Relaxed structures: P4/nmm NaMgAs(101) on I4/mmm Pr2O2Te(101)

3 cells of NaMgAs(101) on 4 of Pr2O2Te(101), with [10-1] along [010]; the film is strained by +3.8% and −2.0% in the plane and +0.4% along its normal. The learned potential PET-MAD placed the film on the substrate, for up to three pairs of terminations. DFT then relaxed up to 6 Å on each side of the interface, with the rest of the substrate held and the rest of the film rigid, and the same atoms of each slab alone.

The interface (30 As, 30 Mg, 30 Na, 40 O, 40 Pr and 20 Te atoms), relaxed in r2SCAN+rVV10:
190
Lattice="-8.1568 0 0 0 -13.5953 0 0 0 50.4" pbc="T T F"
Pr -4.078 -13.185 6.899
Pr 0 -13.185 6.899
Pr -6.118 -6.388 6.899
Pr -2.039 -6.388 6.899
O -6.118 -12.178 7.037
O -2.039 -12.178 7.037
O -4.078 -5.381 7.037
O 0 -5.381 7.037
Te -4.078 -8.828 7.967
Te 0.001 -8.828 7.967
Te -6.117 -2.03 7.967
Te -2.039 -2.03 7.967
O -4.078 -12.475 9.01
O 0 -12.475 9.01
O -6.117 -5.677 9.01
O -2.039 -5.677 9.01
Pr -6.117 -11.298 9.272
Pr -2.039 -11.298 9.272
Pr -4.078 -4.5 9.272
Pr 0 -4.5 9.272
Pr -6.118 -7.415 10.649
Pr -2.039 -7.415 10.649
Pr -4.079 -0.618 10.649
Pr 0 -0.618 10.649
O -6.117 -13.025 10.953
O -2.039 -13.025 10.953
O -4.078 -6.227 10.953
O 0 -6.227 10.953
Te -4.078 -9.925 11.949
Te 0 -9.925 11.949
Te -6.118 -3.127 11.949
Te -2.039 -3.127 11.949
O -6.118 -6.832 12.922
O -2.039 -6.832 12.922
O -4.078 -0.034 12.922
O 0 -0.034 12.922
Pr -6.118 -12.503 13.276
Pr -2.039 -12.503 13.276
Pr -4.078 -5.705 13.276
Pr 0 -5.705 13.276
Pr -6.118 -8.571 14.513
Pr -2.039 -8.571 14.513
Pr -4.078 -1.773 14.513
Pr 0 -1.773 14.513
O -4.078 -7.444 14.867
O 0 -7.444 14.867
O -6.118 -0.646 14.867
O -2.039 -0.646 14.867
Te -4.078 -11.148 15.84
Te 0 -11.148 15.84
Te -6.118 -4.351 15.84
Te -2.039 -4.351 15.84
O -6.118 -8.055 16.812
O -2.039 -8.055 16.812
O -4.078 -1.258 16.812
O 0 -1.258 16.812
Pr -4.078 -6.929 17.167
Pr 0 -6.929 17.167
Pr -6.118 -0.131 17.167
Pr -2.039 -0.131 17.167
Pr -6.118 -9.794 18.403
Pr -2.039 -9.794 18.403
Pr -4.078 -2.996 18.403
Pr 0 -2.996 18.403
O -4.078 -8.667 18.758
O 0 -8.667 18.758
O -6.118 -1.869 18.758
O -2.039 -1.869 18.758
Te -4.078 -12.372 19.73
Te 0 -12.372 19.73
Te -6.118 -5.574 19.73
Te -2.039 -5.574 19.73
O -6.158 -9.256 20.692
O -2.053 -9.277 20.704
O -8.128 -2.483 20.724
O -4.063 -2.487 20.721
Pr -4.103 -8.09 21.03
Pr -2.018 -1.349 21.015
Pr -0.029 -8.112 21.076
Pr -6.098 -1.37 21.058
Pr -6.184 -10.943 22.281
Pr -2.077 -10.891 22.381
Pr -8.109 -4.251 22.374
Pr -4.035 -4.221 22.361
O -4.157 -9.849 22.603
O -1.971 -3.07 22.615
O -0.026 -9.823 22.738
O -6.089 -3.067 22.728
Te -2.096 -6.781 23.434
Te -4.107 -13.592 23.586
Te -6.158 -6.761 23.647
Te -8.119 -13.564 23.851
O -6.112 -10.51 24.634
O -2.184 -10.194 24.632
O -3.957 -3.552 24.648
O -8.118 -3.717 24.712
Pr -4.183 -9.065 24.801
Pr -1.985 -2.422 24.832
Pr -6.008 -2.603 25.016
Pr -0.08 -9.271 25.123
Mg -5.994 -12.246 25.442
Na -2.473 -12.168 25.638
Na -3.646 -5.509 25.827
Mg -8.149 -4.762 26.408
Mg -0.024 -0.086 26.98
As -1.07 -6.946 27.277
As -0.749 -11.319 27.582
As -5.493 -0.168 27.559
As -5.288 -9.125 27.661
As -5.678 -4.548 27.654
As -1.054 -2.337 27.652
Na -2.52 -9.2 28.168
Mg -6.788 -6.987 28.238
Mg -6.55 -11.299 28.476
Mg -6.828 -2.399 28.565
Na -3.175 -12.186 28.869
Na -3.45 -6.445 28.93
Na -3.536 -2.47 28.889
Na -0.7 -4.795 29.682
Na -0.331 -9.166 30.07
Na -0.539 -0.08 30.084
Mg -5.306 -9.108 30.281
Mg -5.608 -4.621 30.348
Mg -5.524 -0.073 30.37
As -6.658 -11.384 31.138
As -6.697 -6.924 31.066
As -6.717 -2.298 31.186
As -2.944 -9.132 31.428
As -3.1 -4.594 31.385
As -3.07 -0.09 31.414
Mg -4.275 -11.403 32.194
Mg -4.275 -6.872 32.194
Mg -4.275 -2.34 32.194
Na -0.995 -11.401 32.704
Na -0.995 -6.869 32.704
Na -0.995 -2.337 32.704
Na -6.448 -9.144 33.557
Na -6.448 -4.612 33.557
Na -6.448 -0.08 33.557
Mg -3.165 -9.133 34.07
Mg -3.165 -4.601 34.07
Mg -3.165 -0.07 34.07
As -4.445 -11.394 34.848
As -4.445 -6.862 34.848
As -4.445 -2.331 34.848
As -0.75 -9.14 35.148
As -0.75 -4.608 35.148
As -0.75 -0.077 35.148
Mg -2.03 -11.403 35.926
Mg -2.03 -6.872 35.926
Mg -2.03 -2.34 35.926
Na -6.907 -11.401 36.436
Na -6.907 -6.869 36.436
Na -6.907 -2.337 36.436
Na -4.203 -9.144 37.289
Na -4.203 -4.612 37.289
Na -4.203 -0.08 37.289
Mg -0.92 -9.133 37.802
Mg -0.92 -4.601 37.802
Mg -0.92 -0.07 37.802
As -2.2 -11.394 38.58
As -2.2 -6.862 38.58
As -2.2 -2.331 38.58
As -6.648 -9.133 38.861
As -6.648 -4.602 38.861
As -6.648 -0.07 38.861
Mg -7.92 -11.4 39.635
Mg -7.92 -6.869 39.635
Mg -7.92 -2.337 39.635
Na -4.715 -11.403 40.051
Na -4.715 -6.871 40.051
Na -4.715 -2.339 40.051
Na -1.982 -9.135 40.983
Na -1.982 -4.603 40.983
Na -1.982 -0.071 40.983
Mg -6.83 -9.134 41.562
Mg -6.83 -4.602 41.562
Mg -6.83 -0.07 41.562
As -8.075 -11.399 42.251
As -8.075 -6.867 42.251
As -8.075 -2.335 42.251
As -4.405 -9.135 42.784
As -4.405 -4.603 42.784
As -4.405 -0.071 42.784
Mg -5.673 -11.401 43.257
Mg -5.673 -6.869 43.257
Mg -5.673 -2.338 43.257
Na -2.479 -11.397 43.52
Na -2.479 -6.865 43.52
Na -2.479 -2.334 43.52

The strained slab of P4/nmm NaMgAs(101) alone (30 As, 30 Mg and 30 Na atoms), relaxed in r2SCAN+rVV10:
90
Lattice="-8.1568 0 0 0 -13.5953 0 0 0 30.24" pbc="T T F"
Na -2.732 -9.111 6.558
Na -2.732 -4.579 6.558
Na -2.732 -0.047 6.558
Mg -7.691 -9.114 6.84
Mg -7.691 -4.582 6.84
Mg -7.691 -0.05 6.84
As -0.805 -11.379 7.316
As -0.805 -6.847 7.316
As -0.805 -2.316 7.316
As -5.291 -9.115 7.838
As -5.291 -4.583 7.838
As -5.291 -0.051 7.838
Mg -6.524 -11.381 8.524
Mg -6.524 -6.849 8.524
Mg -6.524 -2.317 8.524
Na -3.219 -11.38 9.12
Na -3.219 -6.848 9.12
Na -3.219 -2.316 9.12
Na -0.499 -9.118 10.061
Na -0.499 -4.586 10.061
Na -0.499 -0.054 10.061
Mg -5.443 -9.116 10.465
Mg -5.443 -4.584 10.465
Mg -5.443 -0.053 10.465
As -6.711 -11.382 11.238
As -6.711 -6.85 11.238
As -6.711 -2.319 11.238
As -3.012 -9.117 11.537
As -3.012 -4.585 11.537
As -3.012 -0.053 11.537
Mg -4.28 -11.385 12.318
Mg -4.28 -6.853 12.318
Mg -4.28 -2.321 12.318
Na -1 -11.382 12.828
Na -1 -6.851 12.828
Na -1 -2.319 12.828
Na -6.453 -9.125 13.681
Na -6.453 -4.593 13.681
Na -6.453 -0.061 13.681
Mg -3.17 -9.115 14.193
Mg -3.17 -4.583 14.193
Mg -3.17 -0.051 14.193
As -4.45 -11.376 14.972
As -4.45 -6.844 14.972
As -4.45 -2.312 14.972
As -0.755 -9.122 15.272
As -0.755 -4.59 15.272
As -0.755 -0.058 15.272
Mg -2.035 -11.385 16.05
Mg -2.035 -6.853 16.05
Mg -2.035 -2.321 16.05
Na -6.912 -11.382 16.56
Na -6.912 -6.851 16.56
Na -6.912 -2.319 16.56
Na -4.208 -9.125 17.413
Na -4.208 -4.593 17.413
Na -4.208 -0.061 17.413
Mg -0.925 -9.115 17.926
Mg -0.925 -4.583 17.926
Mg -0.925 -0.051 17.926
As -2.205 -11.376 18.704
As -2.205 -6.844 18.704
As -2.205 -2.312 18.704
As -6.653 -9.115 18.985
As -6.653 -4.583 18.985
As -6.653 -0.051 18.985
Mg -7.925 -11.382 19.758
Mg -7.925 -6.85 19.758
Mg -7.925 -2.318 19.758
Na -4.72 -11.384 20.175
Na -4.72 -6.852 20.175
Na -4.72 -2.321 20.175
Na -1.987 -9.116 21.107
Na -1.987 -4.584 21.107
Na -1.987 -0.053 21.107
Mg -6.835 -9.115 21.686
Mg -6.835 -4.584 21.686
Mg -6.835 -0.052 21.686
As -8.08 -11.38 22.375
As -8.08 -6.848 22.375
As -8.08 -2.316 22.375
As -4.41 -9.116 22.908
As -4.41 -4.585 22.908
As -4.41 -0.053 22.908
Mg -5.678 -11.383 23.381
Mg -5.678 -6.851 23.381
Mg -5.678 -2.319 23.381
Na -2.484 -11.379 23.644
Na -2.484 -6.847 23.644
Na -2.484 -2.315 23.644
